Relaxed structures: amorphous Al41Si26Mg19Sr14 oxide

A learned potential made each cell by melting and quenching, and DFT then relaxed it at 0 K.

A cell of the glass, with its volume free (Al16Mg8O58Si10Sr6), relaxed in r2SCAN+rVV10:
98
Lattice="10.8014 0 0 0 10.8014 0 0 0 10.8014" pbc="T T T"
O 10.002 9.5 0.13
Al 6.017 7.477 0.341
O 2.26 5.921 0.46
Al 3.226 4.406 0.58
Sr 7.515 10.313 0.688
O 10.532 4.096 0.829
O 7.981 2.558 0.888
Mg 6.559 4.27 0.942
O 7.653 7.761 0.899
Mg 0.554 5.698 1.531
O 4.982 6.849 1.592
O 2.7 1.346 1.709
Al 9.113 3.718 1.728
O 8.196 5.295 1.752
O 10.1 7.173 1.831
Si 8.529 6.875 1.947
Mg 10.621 9.039 1.924
O 3.371 4.351 2.315
O 1.586 9.778 2.253
O 5.885 4.398 2.714
O 6.341 9.677 2.739
Si 1.853 0.469 2.802
O 8.972 10.039 2.781
Al 4.339 5.738 2.868
Sr 3.993 8.883 2.901
Mg 9.433 1.083 3.441
O 9.249 3.084 3.37
O 8.03 7.585 3.384
O 0.567 1.193 3.451
Sr 4.421 2.469 3.489
O 0.711 5.444 3.456
Si 7.691 9.215 3.47
O 3.012 6.739 3.663
O 3.062 0.384 3.947
Si 6.397 4.793 4.22
Si 1.553 6.459 4.352
O 5.269 5.922 4.484
O 7.928 5.121 4.602
O 7.965 1.403 4.738
Sr 0.725 3.41 4.738
O 0.91 7.918 4.695
Al 8.173 3.21 4.869
O 6.31 3.367 5.019
O 7.713 9.405 5.076
O 3.194 3.355 5.414
O 4.535 9.509 5.389
Al 3.265 10.704 5.59
Al 7.871 0.14 5.883
O 1.582 5.725 5.881
Sr 8.315 7.147 5.89
O 9.334 3.521 6.224
Al 1.469 8.426 6.279
O 1.777 10.125 6.269
O 9.448 0.218 6.638
O 4.006 1.129 6.593
Sr 4.084 5.456 6.587
O 3.129 7.809 6.668
Si 4.569 8.562 6.705
Si 3.058 2.489 6.78
O 5.87 7.626 6.893
O 1.498 2.111 6.95
Mg 0.498 0.491 7.092
O 0.3 7.698 7.432
O 7.059 10.678 7.47
Al 1.051 6.065 7.554
Si 9.447 4.127 7.712
O 8.381 5.438 7.866
Mg 5.338 0.717 8.05
O 3.756 3.214 8.036
O 0.111 4.711 8.08
O 5.851 4.723 8.053
O 4.624 9.544 8.062
Al 8.757 10.476 8.173
Mg 6.592 8.545 8.53
O 2.427 6.096 8.639
O 8.592 8.716 8.569
O 10.722 10.19 8.632
O 9.311 3.01 8.87
Si 7.058 5.386 8.878
Al 5.105 3.489 9.109
O 6.22 2.09 9.211
Al 10.308 8.494 9.196
O 6.524 6.767 9.546
O 8.67 0.718 9.671
Al 3.999 9.558 9.752
O 3.554 0.426 9.93
Al 7.898 2.481 9.863
Mg 0.413 3.363 9.977
O 7.449 4.326 10.011
Si 2.064 6.934 9.994
O 0.471 7.262 9.986
Al 10.355 0.195 10.156
O 2.939 8.276 10.156
O 5.604 9.077 10.43
O 0.685 1.39 10.47
O 2.366 3.228 10.454
O 4.847 4.194 10.702
Al 2.43 1.504 10.777

A cell of the glass, with its volume free (Al16Mg7O58Si11Sr5), relaxed in r2SCAN+rVV10:
97
Lattice="10.5735 0 0 0 10.5735 0 0 0 10.5735" pbc="T T T"
O 2.017 2.624 0.001
Si 7.536 6.241 0.106
O 8.103 7.785 0.087
O 6.173 9.819 0.12
Si 5.302 0.635 0.198
O 2.783 7.954 0.163
O 8.864 5.309 0.313
O 8.918 10.322 0.293
O 6.246 1.948 0.361
Mg 9.958 7.273 0.736
O 4.303 4.164 0.835
Si 10.397 10.394 0.948
Al 7.65 9.299 0.963
Sr 0.318 4.008 1.273
O 6.621 6.023 1.422
O 0.334 8.944 1.427
O 4.49 0.457 1.593
O 8.281 3.134 1.929
Al 6.652 2.368 2.026
Mg 2.236 8.359 1.976
O 10.48 1.001 2.102
O 4.382 8.363 2.306
Si 3.953 3.754 2.362
Mg 8.111 5.045 2.425
O 2.583 2.95 2.526
O 9.639 6.329 2.52
Mg 5.176 6.635 2.572
O 7.967 8.908 2.623
O 7.404 0.981 2.738
Si 4.275 9.902 2.77
O 5.271 2.954 2.925
O 1.567 6.581 2.892
Mg 1.812 1.224 2.984
Al 9.138 1.894 3.047
O 2.667 10.052 3.068
O 3.889 5.184 3.249
O 10.405 3.189 3.541
Si 0.111 6.78 3.641
O 7.123 4.706 4.046
O 5.236 10.292 4.037
O 10.524 8.362 4.205
Al 8.619 8.521 4.157
Al 7.044 0.378 4.342
Al 2.461 5.703 4.284
O 5.697 6.891 4.484
O 8.852 1.17 4.655
Si 0.813 3.123 4.849
O 1.436 1.596 4.893
O 2.078 4.108 4.919
O 8.325 6.956 4.866
O 0.331 5.906 4.979
Si 7.026 6.004 4.958
O 2.759 7.392 5.006
O 7.624 9.509 5.268
Sr 5.06 3.528 5.37
Al 1.411 8.514 5.548
O 6.348 1.439 5.592
Al 4.412 7.146 5.687
Mg 4.279 10.345 5.772
O 2.408 9.814 6.085
Al 9.515 1.485 6.241
O 10.391 3.053 6.169
O 3.946 5.546 6.228
Al 1.802 0.846 6.528
O 3.659 1.464 6.533
O 6.692 5.571 6.486
O 5.046 8.529 6.576
Al 0.082 6.206 6.734
Al 6.781 8.982 6.732
O 0.437 7.886 6.833
O 0.066 0.35 6.901
Si 6.687 1.386 7.181
O 8.238 1.824 7.442
O 1.267 5.114 7.44
Al 2.973 5.245 7.626
O 9.269 5.478 7.585
O 7.76 7.954 7.684
O 6.437 10.433 7.659
Al 7.692 6.219 7.753
Mg 10.452 3.908 7.901
O 5.746 2.454 7.951
O 1.968 1.594 8.225
Al 3.932 2.013 8.203
Sr 9.845 9.196 8.487
O 3.531 3.805 8.565
O 3.036 6.743 8.56
Sr 4.481 8.703 9.147
O 6.884 5.77 9.268
O 10.305 2.705 9.409
O 4.298 0.764 9.499
Si 1.076 1.778 9.575
Sr 7.767 3.226 9.582
O 0.44 7.305 9.659
Si 1.986 6.875 9.844
O 0.744 0.313 10.224
Al 3.047 4.009 10.258
O 1.936 5.348 10.484

A cell of the glass, with its volume free (Al16Mg8O58Si10Sr6), relaxed in r2SCAN+rVV10:
98
Lattice="10.8154 0 0 0 10.8154 0 0 0 10.8154" pbc="T T T"
Sr 9.457 9.01 0.109
O 3.404 9.446 0.149
O 0.609 10.537 0.116
O 8.96 0.629 0.206
Al 6.644 6.869 0.33
O 0.888 7.953 0.256
O 2.422 3.041 0.546
O 4.929 6.512 0.61
O 2.422 5.951 1.092
O 7.834 7.641 1.327
O 8.538 3.434 1.355
O 0.146 1.959 1.47
Sr 4.699 2.599 1.55
O 4.763 0.048 1.642
Si 1.467 2.837 1.84
Sr 9.994 5.329 1.839
Si 3.831 6.327 1.799
Al 3.645 9.525 1.95
Mg 9.891 0.665 2.514
O 3.544 7.806 2.479
O 1.033 4.113 2.668
O 9.193 9.711 2.739
O 2.496 1.922 2.802
Si 7.971 3.026 2.843
O 4.191 5.07 2.781
Al 8.271 8.249 2.91
O 2.245 10.018 2.949
O 6.453 3.653 3.003
O 8.12 1.447 3.157
O 6.047 6.747 3.525
O 9.295 6.972 3.585
Si 2.019 0.649 3.735
O 9.058 3.767 3.799
O 6.961 9.03 3.86
Al 5.729 5.064 3.992
O 0.441 0.89 4.056
Mg 2.335 8.377 4.192
Mg 7.934 10.649 4.231
Sr 2.25 4.777 4.542
O 1.027 6.977 4.45
Si 5.856 8.034 4.486
O 4.412 8.851 4.613
Si 10.279 6.867 4.885
O 3.035 0.587 4.971
Al 8.67 4.336 5.387
O 6.97 4.654 5.399
O 4.523 5.322 5.379
O 10.037 5.422 5.627
Mg 10.696 1.886 5.664
Al 3.834 10.068 5.798
O 9.758 8.017 5.931
O 6.195 7.585 6.014
O 8.117 10.609 6.107
O 1.31 3.141 6.159
O 2.258 9.249 6.247
O 4.042 2.781 6.524
O 9.045 2.932 6.557
Mg 5.577 3.913 6.626
Al 5.004 6.444 6.633
O 0.02 0.365 6.912
Si 2.557 2.715 7.103
O 4.869 10.509 7.056
Al 1.57 10.535 7.343
Al 9.275 10.615 7.338
O 3.86 7.431 7.454
Si 9.895 7.662 7.531
O 6.497 2.459 7.554
O 2.463 1.18 7.695
O 0.624 7.167 7.681
Si 8.064 2.499 7.835
Sr 6.635 9.212 7.791
Mg 4.777 1.392 7.906
O 5.578 5.419 7.949
Al 2.229 7.868 7.884
O 8.973 6.483 8.082
Sr 0.026 4.529 8.286
O 9.43 9.091 8.273
O 8.427 1.004 8.494
O 2.512 3.61 8.48
Mg 7.316 5.863 8.735
O 1.814 9.422 8.694
O 8.45 3.598 9.007
Mg 4.528 6.643 9.318
O 2.543 6.823 9.448
O 0.554 2.164 9.506
O 6.395 7.506 9.523
Al 2.325 2.344 9.728
O 3.869 1.339 9.874
O 6.208 10.534 9.906
Al 7.467 0.888 10.166
Al 1.734 9.369 10.436
O 0.286 5.486 10.458
Al 10.608 1.221 10.709
O 6.607 2.325 10.655
Al 7.702 3.668 10.659
O 7.317 5.329 10.659
Si 1.512 6.484 10.672
Al 4.634 10.768 10.672

A cell of the glass, with its volume free (Al18Mg8O62Si11Sr5), relaxed in r2SCAN+rVV10:
104
Lattice="10.9212 0 0 0 10.9212 0 0 0 10.9212" pbc="T T T"
Al 6.864 7.15 0.547
O 3.118 8.996 0.61
Sr 0.202 3.331 0.839
Mg 9.941 7.894 0.877
O 0.272 9.354 0.956
Al 4.39 7.782 1.165
O 7.916 8.261 1.331
O 10.572 0.964 1.356
Al 5.471 4.673 1.351
O 5.362 1.637 1.495
O 5.589 6.405 1.542
O 8.152 10.766 1.591
O 3.806 4.279 1.666
O 2.976 6.869 1.914
Mg 1.558 8.382 2.027
O 6.843 4.162 2.299
O 5.228 8.968 2.287
Si 9.336 0.745 2.37
O 8.7 2.256 2.431
O 9.549 4.736 2.39
Al 7.021 9.529 2.496
Si 2.995 5.361 2.573
O 10.785 7.511 2.687
Si 8.325 3.759 2.829
O 1.478 4.852 2.896
Si 5.321 1.283 3.045
O 6.405 0.136 3.448
Al 10.357 6.011 3.433
O 3.931 0.365 3.481
Al 4.163 9.508 3.595
O 9.601 0.044 3.801
O 2.424 9.024 3.777
O 3.935 5.517 3.935
O 2.615 2.769 4.046
O 7.65 8.79 4.004
Mg 9.76 8.844 3.979
O 5.301 2.566 4.069
Mg 6.087 4.426 4.187
O 6.289 6.387 4.324
O 8.966 6.698 4.319
O 8.102 3.845 4.458
Al 1.297 3.926 4.532
Al 2.804 1.16 4.62
Si 7.563 7.313 4.721
O 1.39 0.221 4.845
O 10.812 2.77 4.894
O 0.026 5.214 4.883
Al 4.659 6.872 4.856
O 4.794 8.664 4.981
Si 1.619 9.529 5.169
Mg 10.552 0.917 5.411
Al 3.893 3.235 5.387
Al 9.695 4.063 5.378
O 0.152 8.94 5.4
Sr 6.604 0.185 5.919
O 2.427 4.267 5.936
O 3.741 1.566 6.069
O 5.322 4.192 6.118
O 7.38 7.374 6.332
O 4.101 6.711 6.497
O 2.519 9.514 6.502
O 8.371 9.766 6.702
Mg 7.19 3.642 6.766
O 8.965 4.354 6.849
Mg 4.13 8.581 6.994
O 7.478 1.803 7.33
O 10.727 0.852 7.434
Al 4.643 5.338 7.382
Si 7.611 8.555 7.434
Al 1.917 4.405 7.612
O 6.06 9.1 7.82
Sr 10.465 9.386 7.917
O 1.252 2.874 8.026
Sr 2.771 0.742 8.22
O 3.507 4.467 8.347
O 0.886 5.66 8.313
O 5.83 5.963 8.478
Si 0.072 1.942 8.619
Sr 9.315 5.715 8.659
O 8.445 8.001 8.677
O 7.304 3.945 8.783
Al 8.056 2.358 8.872
O 3.797 9.315 8.985
O 9.727 2.784 9.207
Al 5.486 9.226 9.496
Si 6.479 5.037 9.601
O 1.345 9.831 9.575
O 4.227 1.818 9.827
O 2.305 7.273 9.778
Si 1.241 6.027 9.894
O 0.787 1.331 9.971
Si 2.55 8.865 10.011
O 9.458 10.557 9.986
Mg 3.554 3.683 10.162
O 7.383 1.696 10.363
O 6.222 10.515 10.414
O 7.541 5.842 10.542
O 5.437 4.276 10.58
O 1.851 4.691 10.587
O 10.771 6.495 10.598
O 5.511 7.923 10.616
Al 7.969 0.027 10.732
Al 5.611 1.338 10.713
Al 0.127 10.762 10.842

A cell of the glass, with its volume free (Al16Mg7O57Si10Sr6), relaxed in r2SCAN+rVV10:
96
Lattice="10.852 0 0 0 10.852 0 0 0 10.852" pbc="T T T"
O 1.719 3.843 0.087
Al 0.009 8.605 0.207
O 4.209 5.086 0.342
O 9.59 5.171 0.425
Si 2.6 5.093 0.547
Al 4.085 10.223 0.836
Sr 0.727 1.525 0.916
O 9.324 7.945 0.874
Sr 5.951 3.742 1.105
O 4.549 8.503 1.149
O 2.395 10.46 1.156
Al 7.959 9.091 1.276
O 1.079 8.064 1.557
O 4.983 0.269 2.031
Si 9.494 4.684 1.97
O 7.144 7.864 2.146
O 2.19 5.311 2.162
O 0.011 10.404 2.243
O 10.159 3.263 2.316
O 3.915 2.738 2.366
O 7.893 4.748 2.438
Al 1.562 9.598 2.373
Al 5.457 7.833 2.532
Al 1.045 6.598 2.604
O 8.354 10.137 2.591
O 10.264 5.942 2.776
O 5.4 6.076 2.832
Si 4.658 1.465 3.021
Mg 8.857 7.353 3.108
Mg 2.451 3.578 3.364
Si 9.747 10.206 3.388
O 6.115 2.041 3.514
O 1.441 1.859 3.557
Al 6.827 5.485 3.684
O 4.893 8.468 4.023
O 1.977 10.035 3.983
Mg 10.368 2.371 4.07
O 1.593 7.251 4.114
O 10.008 8.695 4.09
O 3.828 1.007 4.438
O 9.799 0.534 4.456
Si 2.128 0.71 4.486
O 7.955 6.452 4.592
Sr 3.77 6.257 4.726
O 5.958 4.397 4.769
Si 6.377 2.848 4.916
O 7.954 2.703 5.199
O 2.529 4.282 5.156
Al 0.38 7.904 5.191
O 10.407 3.517 5.61
Al 5.066 8.941 5.643
O 1.696 0.767 6.029
O 10.568 6.446 5.974
O 5.53 2.153 6.092
Mg 0.879 4.759 6.111
Al 8.781 6.53 6.141
O 3.656 9.813 6.242
O 6.081 10.273 6.215
Sr 8.292 0.343 6.252
Al 4.678 0.567 6.282
Al 8.92 3.498 6.431
O 5.347 7.454 6.552
O 0.755 8.877 6.604
Al 2.018 10.073 6.845
O 8.552 8.025 6.952
O 8.312 5.044 7.088
Sr 3.705 3.588 7.205
O 3.17 6.255 7.439
O 8.74 2.331 7.728
O 3.966 1.172 7.767
Si 4.689 6.648 7.823
Mg 10.114 8.65 7.901
O 5.587 5.267 8.048
O 1.306 4.464 8.089
Sr 6.808 8.79 8.428
O 8.986 10.239 8.365
Al 7.285 5.167 8.575
O 2.137 10.216 8.573
Mg 1.591 6.33 8.713
Si 3.11 0.585 9.035
O 4.834 7.592 9.106
Si 8.809 2.647 9.322
O 2.134 1.847 9.424
Al 1.131 3.299 9.359
O 7.812 6.581 9.465
O 7.633 3.756 9.61
O 10.655 7.517 9.568
O 10.342 2.9 9.733
Si 8.918 10.638 9.919
O 4.222 0.089 10.106
O 8.449 1.314 10.199
Al 9.236 6.636 10.44
O 2.238 6.438 10.534
O 10.369 10.23 10.548
O 7.68 9.77 10.568
Mg 4.126 7.08 10.76

A cell of the glass, with its volume free (Al16Mg8O58Si10Sr6), relaxed in r2SCAN+rVV10:
98
Lattice="10.9076 0 0 0 10.9076 0 0 0 10.9076" pbc="T T T"
Al 3.506 0.417 0.056
Si 4.897 3.085 0.208
Al 0.568 0.417 0.278
O 2.047 1.505 0.412
O 1.613 9.895 0.364
O 4.875 1.521 0.589
Mg 7.791 2.811 0.557
O 1.068 4.044 0.725
O 3.534 3.742 0.799
O 6.12 3.938 0.805
Al 6.839 8.149 0.789
Si 10.456 4.535 0.924
O 7.334 9.881 0.853
O 9.872 0.031 0.979
O 8.343 7.285 1.095
O 4.282 10.081 1.083
O 9.506 3.325 1.26
O 10.882 8.027 1.465
Mg 6.052 0.343 1.641
Si 1.295 8.963 1.645
Al 2.112 2.987 1.707
O 2.538 7.865 1.876
O 5.63 7.744 2.099
Al 4.078 8.697 2.077
O 10.543 5.588 2.172
O 7.36 1.8 2.275
Al 9.601 7.09 2.28
Mg 1.548 6.187 2.425
O 1.326 1.888 2.81
Sr 5.233 4.86 2.918
O 1.21 9.901 2.933
Sr 9.689 1.567 3.003
O 2.452 4.416 3.004
O 5.564 0.463 3.577
Al 1.559 0.475 3.796
Al 6.741 1.711 3.925
Al 5.884 8.04 3.854
O 4.343 8.94 3.874
O 9.345 7.122 3.983
O 7.331 8.884 4.171
O 1.759 6.416 4.413
O 5.946 3.144 4.533
Si 2.402 4.93 4.589
Al 4.493 10.593 4.646
O 5.918 6.56 4.699
O 2.897 0.211 4.804
O 0.187 0.663 4.88
O 8.075 1.143 4.926
Si 8.55 8.152 4.951
O 3.926 4.859 5.1
O 9.537 9.31 5.432
O 1.486 4.094 5.643
Al 5.11 3.819 5.913
Al 8.724 10.779 5.909
Sr 2.675 8.537 6.092
Sr 10.733 5.995 6.232
O 8.088 7.255 6.27
O 5.004 10.165 6.265
Al 6.466 6.428 6.359
Si 0.467 0.467 6.464
O 3.968 2.83 6.87
O 6.206 4.778 6.901
O 1.388 1.651 7.048
Al 2.194 3.193 6.968
O 0.997 9.96 7.016
O 9.843 0.582 7.083
O 7.546 10.101 7.052
O 1.691 6.773 7.436
Si 6.037 10.602 7.434
O 6.041 1.306 7.697
O 5.842 7.388 7.71
O 9.797 4.52 7.88
Sr 8.457 2.242 8.179
Mg 7.715 8.352 8.206
Al 4.542 1.984 8.346
O 2.068 3.5 8.66
O 3.243 8.42 8.681
Mg 10.816 9.841 8.673
O 5.783 9.832 8.821
Si 1.953 7.374 8.93
Mg 1.697 1.642 9.05
O 8.532 6.673 9.029
Al 4.952 8.32 8.98
O 3.52 0.835 9.211
Si 9.142 5.151 9.191
Sr 6.088 5.413 9.383
O 0.527 8.099 9.352
O 0.163 0.653 9.539
O 4.928 3.261 9.498
O 8.992 9.447 9.745
O 8.057 4.078 9.759
O 2.484 6.371 10.074
Mg 2.314 4.535 10.186
O 8.004 1.122 10.335
Mg 9.834 7.62 10.412
O 5.841 7.654 10.359
O 10.169 5.454 10.49
Si 8.564 10.614 10.875
